Relaxed structures from a DFT study of these cases:
- the reaction Hf* + F* + Hhfac(g) → Hf(hfac)* + HF(g) at a top Hf atom (originally bonded to 6 F) on HfF4(100)
- the etch reaction HfF4(s) + Hhfac(g) → HfF3(hfac)(g) + HF(g) of bulk HfF4 (C2/c)
- the reaction Hf* + 4 F* + Hhfac(g) → Hf vacancy + HfF3(hfac)(g) + HF(g) at a top Hf atom (originally bonded to 6 F) on HfF4(100)
- the reaction Hf* + 4 F* → Hf vacancy + HfF4(g) at a top Hf atom (originally bonded to 6 F) on HfF4(100)
- the reaction Hf(hfac)* + 3 F* → Hf vacancy + HfF3(hfac)(g) at a top Hf atom (originally bonded to 6 F) on HfF4(100)
- a top Hf atom (originally bonded to 6 F) carrying 1 hfac (the surface has 1 F fewer) on HfF4(100)

They can include metastable forms and reference structures, such as a clean host or a free molecule. Learned potentials proposed many of the starting structures, and made any amorphous part.

A slab (C5F133HHf32O2), relaxed in r2SCAN+rVV10 with the first 54 atoms held:
173
Lattice="12.5099 0 0 -3.1301 12.1119 0 0 0 32.5" pbc="T T F"
F 6.862 3.337 6
F -0.847 4.198 6.009
F -0.958 9.393 6
F 3.844 10.254 6.009
F 12.185 1.041 6.611
F 3.534 3.062 6.595
F 4.365 7.097 6.611
F 8.224 9.118 6.595
F 9.27 5.714 6.898
F 1.45 11.769 6.898
F 7.005 0.626 7.086
F -0.815 6.682 7.086
F 9.272 3.13 7.294
F 1.452 9.186 7.294
Hf 7.364 2.529 7.61
Hf 10.753 4.718 7.566
Hf -0.456 8.585 7.61
Hf 2.933 10.774 7.566
F 1.586 2.205 8.095
F 6.276 8.261 8.095
F 4.196 5.037 8.199
F 8.885 11.093 8.199
F 5.468 2.561 8.308
F 10.158 8.617 8.308
F 11.482 2.902 8.389
F 3.661 8.958 8.389
Hf -0.117 1.059 8.47
Hf 3.429 3.119 8.461
Hf 4.573 7.115 8.47
Hf 8.118 9.175 8.461
F 7.421 4.031 8.985
F -0.319 5.206 9.028
F -0.399 10.087 8.985
F 4.371 11.262 9.028
F 1.973 4.347 9.243
F 6.662 10.404 9.243
F 10.512 0.708 9.254
F 3.602 1.217 9.28
F 8.157 1.512 9.276
F 6.129 6.044 9.302
F 2.691 6.764 9.254
F 8.292 7.274 9.28
F 0.337 7.568 9.277
F -1.691 12.1 9.302
F 9.638 5.04 9.384
F 1.818 11.096 9.384
F 0.243 1.979 10.409
F 4.248 3.604 10.396
Hf 7.881 5.522 10.368
Hf 1.084 5.927 10.354
F 4.932 8.034 10.41
F 8.938 9.661 10.396
Hf 0.06 11.578 10.368
Hf 5.774 11.983 10.354
F 7.165 0.301 11.434
F 0.607 4.205 11.45
F 6.29 4.6 11.41
F 2.782 5.402 11.413
F -0.671 6.368 11.399
F -1.54 10.66 11.413
F 7.467 11.457 11.415
F 4.664 0.401 11.502
F 2.289 0.924 11.516
F 9.44 1.512 11.517
F 8.67 3.915 11.467
F 9.356 6.44 11.504
F 6.98 6.981 11.522
F 1.614 7.564 11.525
F 0.832 9.967 11.46
F 5.303 10.256 11.451
F 0.001 0.391 12.347
Hf 0.918 2.273 12.331
Hf 4.391 4.431 12.31
F 4.695 6.451 12.347
Hf 5.603 8.328 12.336
Hf 9.069 10.485 12.314
F 2.788 3.085 12.358
F 7.468 9.142 12.376
F 5.17 2.578 12.733
F 11.424 2.566 12.717
F 3.602 8.631 12.707
F 9.855 8.626 12.734
F 2.504 10.812 13.044
Hf 5.948 0.719 13.123
F 7.555 2.055 13.11
Hf 9.433 2.862 13.128
F 10.346 4.752 13.097
Hf 10.662 6.767 13.102
F -0.27 8.133 13.091
Hf 1.61 8.932 13.128
F 0.905 3.615 13.921
F 5.713 4.777 13.92
F -0.181 5.795 13.9
F 5.559 9.682 13.935
F -2.131 10.814 13.918
F 4.022 0.515 14
F 9.703 0.953 14.022
F 1.619 1.218 14.021
F 8.095 4.189 13.998
F 3.183 4.916 13.962
F 8.715 6.595 13.977
F 1.929 7.065 14.039
F 6.3 7.286 14.046
F 0.26 10.241 14.022
F 7.85 10.97 13.98
F 4.408 11.823 14.009
F 6.053 1.496 15.044
F 10.174 3.157 15.047
F -1.725 7.469 15.042
F 2.366 9.299 15.048
Hf 1.441 5.271 15.066
Hf 7.196 5.695 15.084
Hf 6.09 11.318 15.087
Hf -0.682 11.739 15.088
F 2.307 3.67 16.039
F 7.014 9.693 16.003
F -0.184 4.427 16.101
F -2.456 12.099 16.121
F 8.295 0.777 16.168
F 6.78 3.935 16.182
F 8.963 5.202 16.156
F 5.391 5.982 16.159
F 0.512 6.822 16.173
F -1.127 9.959 16.174
F 4.534 10.432 16.243
F 1.041 11.269 16.216
F 2.825 1.18 16.404
F 2.811 6.064 16.396
F 7.532 7.178 16.439
F 7.434 12.069 16.485
Hf 6.862 2.036 16.983
Hf 10.488 4.085 16.977
Hf -0.943 8.047 16.976
Hf 2.604 10.183 16.999
F 11.543 2.236 17.068
F 4.856 2.522 17.129
F 9.548 8.42 17.079
F 3.407 8.277 17.232
F 6.157 0.099 17.302
F 8.802 2.905 17.282
F 0.906 8.994 17.272
F 10.905 6.1 17.368
Hf 12.026 0.43 17.837
Hf 4.291 6.509 17.777
Hf 7.637 8.842 17.822
Hf 2.836 2.676 17.87
F 5.728 7.972 17.926
F 9.013 10.548 18.112
F 3.733 4.568 18.17
F 1.305 1.13 18.382
F 1.322 3.686 18.459
F 6.602 10.264 18.588
F 10.713 3.945 18.829
F -1.007 8.235 18.844
F 6.853 2.17 18.853
O 5.906 5.655 18.901
F 2.667 10.175 18.874
F 8.033 7.814 19.369
F 11.138 0.732 19.455
F 3.587 2.064 19.486
F 8.279 4.844 19.508
O 3.642 6.952 19.654
C 6.196 5.771 20.118
C 7.497 5.078 20.557
C 4.181 6.914 20.817
F 7.188 3.912 21.135
C 5.421 6.396 21.107
F 8.161 5.82 21.442
F 2.994 8.768 21.625
C 3.292 7.503 21.915
F 2.157 6.802 21.99
H 5.789 6.425 22.121
F 3.893 7.466 23.108

A slab (C5F133HHf32O2), relaxed in r2SCAN+rVV10 with the first 54 atoms held:
173
Lattice="12.5099 0 0 -3.1301 12.1119 0 0 0 32.5" pbc="T T F"
F 6.862 3.337 6
F -0.847 4.198 6.009
F -0.958 9.393 6
F 3.844 10.254 6.009
F 12.185 1.041 6.611
F 3.534 3.062 6.595
F 4.365 7.097 6.611
F 8.224 9.118 6.595
F 9.27 5.714 6.898
F 1.45 11.769 6.898
F 7.005 0.626 7.086
F -0.815 6.682 7.086
F 9.272 3.13 7.294
F 1.452 9.186 7.294
Hf 7.364 2.529 7.61
Hf 10.753 4.718 7.566
Hf -0.456 8.585 7.61
Hf 2.933 10.774 7.566
F 1.586 2.205 8.095
F 6.276 8.261 8.095
F 4.196 5.037 8.199
F 8.885 11.093 8.199
F 5.468 2.561 8.308
F 10.158 8.617 8.308
F 11.482 2.902 8.389
F 3.661 8.958 8.389
Hf -0.117 1.059 8.47
Hf 3.429 3.119 8.461
Hf 4.573 7.115 8.47
Hf 8.118 9.175 8.461
F 7.421 4.031 8.985
F -0.319 5.206 9.028
F -0.399 10.087 8.985
F 4.371 11.262 9.028
F 1.973 4.347 9.243
F 6.662 10.404 9.243
F 10.512 0.708 9.254
F 3.602 1.217 9.28
F 8.157 1.512 9.276
F 6.129 6.044 9.302
F 2.691 6.764 9.254
F 8.292 7.274 9.28
F 0.337 7.568 9.277
F -1.691 12.1 9.302
F 9.638 5.04 9.384
F 1.818 11.096 9.384
F 0.243 1.979 10.409
F 4.248 3.604 10.396
Hf 7.881 5.522 10.368
Hf 1.084 5.927 10.354
F 4.932 8.034 10.41
F 8.938 9.661 10.396
Hf 0.06 11.578 10.368
Hf 5.774 11.983 10.354
F 7.157 0.306 11.414
F 6.286 4.603 11.418
F 2.78 5.402 11.415
F -0.667 6.361 11.407
F -1.535 10.654 11.411
F 7.468 11.455 11.412
F 4.666 0.397 11.5
F 2.288 0.92 11.52
F 9.436 1.507 11.527
F 8.662 3.913 11.466
F 0.608 4.205 11.451
F 9.352 6.447 11.503
F 6.978 6.979 11.525
F 1.619 7.569 11.514
F 0.845 9.974 11.462
F 5.301 10.257 11.453
F 0.001 0.392 12.343
Hf 0.914 2.277 12.333
Hf 4.384 4.429 12.315
Hf 5.603 8.326 12.335
Hf 9.072 10.485 12.308
F 2.784 3.082 12.355
F 4.69 6.449 12.352
F 7.47 9.14 12.373
F 5.168 2.578 12.744
F 11.422 2.571 12.711
F 3.602 8.633 12.707
F 9.852 8.628 12.733
Hf 5.959 0.714 13.11
F 7.554 2.066 13.102
Hf 9.433 2.87 13.132
F 10.338 4.755 13.073
Hf 10.656 6.769 13.106
F -0.268 8.128 13.075
Hf 1.611 8.925 13.126
F 2.511 10.812 13.077
F 0.895 3.62 13.932
F 5.693 4.777 13.94
F -0.213 5.789 13.94
F 5.572 9.667 13.934
F -2.129 10.82 13.915
F 4.467 11.828 13.94
F 4.017 0.526 13.981
F 9.726 0.986 14.044
F 1.61 1.226 14.023
F 8.089 4.189 14.016
F 3.173 4.894 13.969
F 8.716 6.582 13.996
F 1.913 7.043 14.014
F 0.261 10.24 14.009
F 7.856 10.978 13.969
F 6.287 7.273 14.053
F 6.08 1.433 15.04
F 10.198 3.206 15.047
F -1.715 7.509 15.025
Hf 1.436 5.278 15.084
Hf 7.168 5.692 15.096
F 2.351 9.26 15.055
Hf 6.106 11.316 15.075
Hf -0.67 11.746 15.071
F 7.016 9.713 16.01
F 2.27 3.661 16.074
F -2.444 12.102 16.128
F 8.308 0.748 16.163
F 6.756 3.902 16.18
F -0.173 4.444 16.169
F 8.915 5.202 16.192
F 0.514 6.835 16.181
F -1.091 9.989 16.167
F 4.52 10.442 16.186
F 1.08 11.281 16.187
F 5.41 5.967 16.254
F 2.826 1.167 16.398
F 2.843 6.072 16.358
F 7.532 7.202 16.419
F 7.455 12.101 16.469
Hf 6.887 2.004 16.977
Hf 10.465 4.119 16.983
Hf -0.95 8.08 16.966
F 9.541 8.485 16.983
Hf 2.615 10.177 16.991
F 11.516 2.284 17.148
F 4.873 2.395 17.089
F 8.807 2.883 17.242
F 3.527 8.317 17.221
F 6.195 0.071 17.345
F 10.867 6.15 17.341
F 0.926 8.99 17.274
Hf 12.034 0.444 17.828
Hf 4.239 6.519 17.849
Hf 7.653 8.824 17.833
Hf 2.908 2.665 17.857
F 3.973 4.485 18.014
F 5.816 7.798 18.071
F 8.985 10.569 18.12
F 1.294 1.234 18.354
F 1.538 3.799 18.595
F 6.545 10.215 18.555
F 6.866 2.2 18.84
F -1.093 8.402 18.81
F 10.527 4.039 18.854
F 2.676 10.135 18.868
O 2.537 6.603 19.061
F 0.009 5.98 19.433
F 8.246 7.903 19.366
F 11.184 0.718 19.472
F 3.649 2.05 19.479
O 5.063 6.044 19.702
C 2.267 5.944 20.112
C 0.785 5.942 20.511
C 4.545 5.464 20.709
C 3.189 5.326 20.95
F 6.403 4.089 21.108
F 0.477 4.864 21.228
F 0.541 7.031 21.252
C 5.573 4.933 21.714
H 2.847 4.801 21.827
F 6.279 5.955 22.206
F 4.981 4.3 22.731

A slab (C5F133HHf32O2), relaxed in r2SCAN+rVV10 with the first 54 atoms held:
173
Lattice="12.5099 0 0 -3.1301 12.1119 0 0 0 32.5" pbc="T T F"
F 6.862 3.337 6
F -0.847 4.198 6.009
F -0.958 9.393 6
F 3.844 10.254 6.009
F 12.185 1.041 6.611
F 3.534 3.062 6.595
F 4.365 7.097 6.611
F 8.224 9.118 6.595
F 9.27 5.714 6.898
F 1.45 11.769 6.898
F 7.005 0.626 7.086
F -0.815 6.682 7.086
F 9.272 3.13 7.294
F 1.452 9.186 7.294
Hf 7.364 2.529 7.61
Hf 10.753 4.718 7.566
Hf -0.456 8.585 7.61
Hf 2.933 10.774 7.566
F 1.586 2.205 8.095
F 6.276 8.261 8.095
F 4.196 5.037 8.199
F 8.885 11.093 8.199
F 5.468 2.561 8.308
F 10.158 8.617 8.308
F 11.482 2.902 8.389
F 3.661 8.958 8.389
Hf -0.117 1.059 8.47
Hf 3.429 3.119 8.461
Hf 4.573 7.115 8.47
Hf 8.118 9.175 8.461
F 7.421 4.031 8.985
F -0.319 5.206 9.028
F -0.399 10.087 8.985
F 4.371 11.262 9.028
F 1.973 4.347 9.243
F 6.662 10.404 9.243
F 10.512 0.708 9.254
F 3.602 1.217 9.28
F 8.157 1.512 9.276
F 6.129 6.044 9.302
F 2.691 6.764 9.254
F 8.292 7.274 9.28
F 0.337 7.568 9.277
F -1.691 12.1 9.302
F 9.638 5.04 9.384
F 1.818 11.096 9.384
F 0.243 1.979 10.409
F 4.248 3.604 10.396
Hf 7.881 5.522 10.368
Hf 1.084 5.927 10.354
F 4.932 8.034 10.41
F 8.938 9.661 10.396
Hf 0.06 11.578 10.368
Hf 5.774 11.983 10.354
F 7.172 0.296 11.448
F 8.667 3.906 11.446
F 6.288 4.595 11.414
F 2.779 5.404 11.422
F -0.667 6.368 11.405
F 5.304 10.252 11.443
F -1.54 10.665 11.407
F 7.468 11.46 11.418
F 4.663 0.389 11.521
F 2.288 0.932 11.497
F 9.443 1.512 11.512
F 0.607 4.208 11.459
F 9.352 6.447 11.498
F 6.976 6.974 11.531
F 1.619 7.571 11.513
F 0.832 9.965 11.46
Hf 0.92 2.271 12.328
F 2.785 3.09 12.348
Hf 4.392 4.427 12.313
Hf 5.604 8.33 12.342
Hf 9.068 10.485 12.31
F 0.003 0.394 12.363
F 4.693 6.446 12.352
F 7.473 9.136 12.37
F 5.167 2.571 12.745
F 11.427 2.572 12.72
F 3.605 8.619 12.715
F 9.861 8.628 12.715
F 2.526 10.802 13.045
Hf 5.961 0.711 13.142
F 7.557 2.057 13.114
Hf 9.428 2.865 13.114
F 10.335 4.757 13.067
Hf 10.648 6.772 13.102
F -0.263 8.118 13.095
Hf 1.613 8.93 13.118
F 0.911 3.599 13.944
F 5.692 4.776 13.934
F -0.214 5.775 13.917
F 5.569 9.708 13.918
F -2.114 10.801 13.897
F 4.062 0.5 14.034
F 9.713 0.949 14.018
F 1.694 1.222 13.979
F 8.077 4.217 13.952
F 3.172 4.883 13.983
F 8.708 6.608 13.98
F 1.918 7.04 14.009
F 0.263 10.234 14.01
F 7.873 10.945 13.99
F 6.279 7.285 14.064
F 4.404 11.845 14.071
F 10.126 3.185 15.023
Hf 1.418 5.282 15.045
F -1.734 7.492 15.033
F 2.361 9.272 15.043
F 6.072 1.535 15.069
Hf 7.191 5.693 15.089
Hf 6.138 11.319 15.125
Hf -0.686 11.719 15.078
F 0.665 0.11 15.982
F 6.954 9.628 16.013
F 2.265 3.709 16.131
F -0.161 4.402 16.14
F 8.95 5.182 16.147
F 8.356 0.785 16.214
F 6.798 3.904 16.159
F 5.374 5.91 16.206
F 0.506 6.823 16.162
F -1.16 9.978 16.173
F 1.038 11.253 16.203
F 4.528 10.44 16.252
F 2.875 1.165 16.42
F 2.817 6.079 16.356
F 7.524 7.162 16.445
F 7.493 11.989 16.493
Hf 6.924 2.025 16.98
F 11.342 2.175 16.986
Hf 10.486 4.057 16.973
Hf -0.962 8.052 16.983
Hf 2.601 10.185 16.988
F 9.551 8.42 17.127
F 4.876 2.588 17.15
F 3.398 8.276 17.245
F 6.144 0.115 17.269
F 10.899 6.094 17.32
F 0.897 8.997 17.254
F 8.779 2.931 17.354
Hf 2.946 2.638 17.803
Hf 4.241 6.497 17.783
Hf 7.602 8.849 17.847
Hf 12.221 0.475 17.851
F 5.704 7.866 17.943
F 0.994 2.351 18.087
F 8.822 10.547 18.062
F 3.373 4.589 18.289
F -1.658 12.086 18.471
F 6.45 10.121 18.69
F 6.797 2.137 18.849
F 10.809 3.976 18.82
O 5.748 5.501 18.914
F -0.948 8.14 18.856
F 2.658 10.198 18.862
F 8.008 7.723 19.329
F 11.288 0.816 19.444
F 8.189 4.758 19.447
F 3.428 2.057 19.516
O 3.613 6.986 19.666
C 6.143 5.744 20.088
C 7.429 5.016 20.51
C 4.227 7.041 20.789
C 5.476 6.518 21.046
F 7.091 3.857 21.088
F 8.13 5.732 21.385
F 3.085 8.959 21.511
C 3.419 7.731 21.892
H 5.917 6.64 22.022
F 2.301 7.03 22.117
F 4.109 7.805 23.033

A slab (C5F133HHf32O2), relaxed in r2SCAN+rVV10 with the first 54 atoms held:
173
Lattice="12.5099 0 0 -3.1301 12.1119 0 0 0 32.5" pbc="T T F"
F 6.862 3.337 6
F -0.847 4.198 6.009
F -0.958 9.393 6
F 3.844 10.254 6.009
F 12.185 1.041 6.611
F 3.534 3.062 6.595
F 4.365 7.097 6.611
F 8.224 9.118 6.595
F 9.27 5.714 6.898
F 1.45 11.769 6.898
F 7.005 0.626 7.086
F -0.815 6.682 7.086
F 9.272 3.13 7.294
F 1.452 9.186 7.294
Hf 7.364 2.529 7.61
Hf 10.753 4.718 7.566
Hf -0.456 8.585 7.61
Hf 2.933 10.774 7.566
F 1.586 2.205 8.095
F 6.276 8.261 8.095
F 4.196 5.037 8.199
F 8.885 11.093 8.199
F 5.468 2.561 8.308
F 10.158 8.617 8.308
F 11.482 2.902 8.389
F 3.661 8.958 8.389
Hf -0.117 1.059 8.47
Hf 3.429 3.119 8.461
Hf 4.573 7.115 8.47
Hf 8.118 9.175 8.461
F 7.421 4.031 8.985
F -0.319 5.206 9.028
F -0.399 10.087 8.985
F 4.371 11.262 9.028
F 1.973 4.347 9.243
F 6.662 10.404 9.243
F 10.512 0.708 9.254
F 3.602 1.217 9.28
F 8.157 1.512 9.276
F 6.129 6.044 9.302
F 2.691 6.764 9.254
F 8.292 7.274 9.28
F 0.337 7.568 9.277
F -1.691 12.1 9.302
F 9.638 5.04 9.384
F 1.818 11.096 9.384
F 0.243 1.979 10.409
F 4.248 3.604 10.396
Hf 7.881 5.522 10.368
Hf 1.084 5.927 10.354
F 4.932 8.034 10.41
F 8.938 9.661 10.396
Hf 0.06 11.578 10.368
Hf 5.774 11.983 10.354
F 7.158 0.31 11.412
F 6.285 4.601 11.425
F 2.772 5.4 11.432
F -0.671 6.367 11.402
F -1.533 10.65 11.408
F 7.468 11.455 11.411
F 4.668 0.401 11.496
F 2.285 0.915 11.52
F 9.438 1.514 11.518
F 8.67 3.915 11.457
F 0.602 4.206 11.458
F 9.349 6.441 11.512
F 6.975 6.974 11.525
F 1.618 7.57 11.509
F 0.846 9.974 11.461
F 5.301 10.258 11.45
F 0 0.392 12.34
Hf 0.912 2.275 12.335
F 2.781 3.078 12.339
Hf 4.383 4.426 12.321
Hf 5.604 8.324 12.333
Hf 9.076 10.484 12.305
F 4.682 6.446 12.357
F 7.472 9.137 12.366
F 11.423 2.576 12.732
F 3.604 8.635 12.697
F 9.856 8.627 12.734
F 5.166 2.579 12.751
Hf 5.961 0.712 13.106
F 7.551 2.073 13.099
Hf 9.422 2.876 13.126
F 10.345 4.755 13.095
Hf 10.657 6.77 13.111
F -0.265 8.13 13.081
Hf 1.615 8.921 13.121
F 2.513 10.811 13.072
F -0.186 5.8 13.911
F 5.576 9.668 13.924
F -2.119 10.816 13.91
F 4.471 11.83 13.93
F 4.022 0.524 13.972
F 9.733 0.978 14.011
F 1.617 1.218 14.015
F 0.918 3.606 13.953
F 8.073 4.223 13.981
F 3.171 4.829 14.009
F 5.674 4.788 13.954
F 8.724 6.595 14.01
F 1.935 7.032 14.004
F 0.267 10.238 14.007
F 7.867 10.976 13.957
F 6.282 7.276 14.052
F 6.093 1.425 15.032
F -1.706 7.496 15.04
F 2.352 9.253 15.042
F 10.113 3.188 15.062
Hf 1.435 5.283 15.088
Hf 7.157 5.705 15.108
Hf 6.115 11.317 15.055
Hf -0.657 11.74 15.065
F 7.043 9.728 15.989
F 8.347 0.782 16.143
F 6.772 3.87 16.148
F -0.258 4.473 16.088
F -2.421 12.095 16.119
F 8.883 5.199 16.215
F 0.525 6.832 16.19
F -1.084 9.985 16.178
F 4.54 10.454 16.169
F 1.087 11.285 16.181
F 2.071 3.681 16.28
F 2.865 6.045 16.328
F 5.448 5.965 16.313
F 2.854 1.2 16.358
F 7.563 7.238 16.396
F 7.47 12.108 16.432
Hf 6.912 1.997 16.97
F 4.88 2.369 17.039
Hf 10.447 4.12 16.977
Hf -0.936 8.071 16.976
Hf 2.632 10.173 16.977
F 11.494 2.285 17.065
F 9.572 8.488 17.069
F 3.525 8.331 17.223
F 6.227 0.075 17.305
F 8.81 2.897 17.34
F 10.86 6.139 17.338
F 0.931 9.001 17.272
Hf 12.029 0.463 17.785
Hf 7.632 8.846 17.836
Hf 3.002 2.635 17.865
Hf 4.235 6.512 17.916
F 4.01 4.428 17.961
F 5.814 7.864 18.027
F 9.003 10.605 18.122
F 1.257 1.374 18.222
F 6.558 10.291 18.508
F 6.813 2.199 18.831
F 10.742 4.032 18.835
F 2.664 10.213 18.85
F -0.959 8.181 18.851
O 2.438 6.564 18.976
O 1.774 3.789 19.125
F 3.714 1.711 19.339
F 11.222 0.799 19.442
F 8.219 7.979 19.401
F 4.973 6.089 19.606
C 2.028 6.515 20.174
C 1.422 4.137 20.286
F 1.235 8.687 20.614
F 3.383 8.355 20.714
F 1.229 1.827 20.833
C 1.468 5.422 20.816
C 2.185 7.824 20.972
C 0.873 3.043 21.236
F -0.459 3.116 21.269
H 1.136 5.554 21.834
F 2.092 7.619 22.29
F 1.335 3.226 22.479
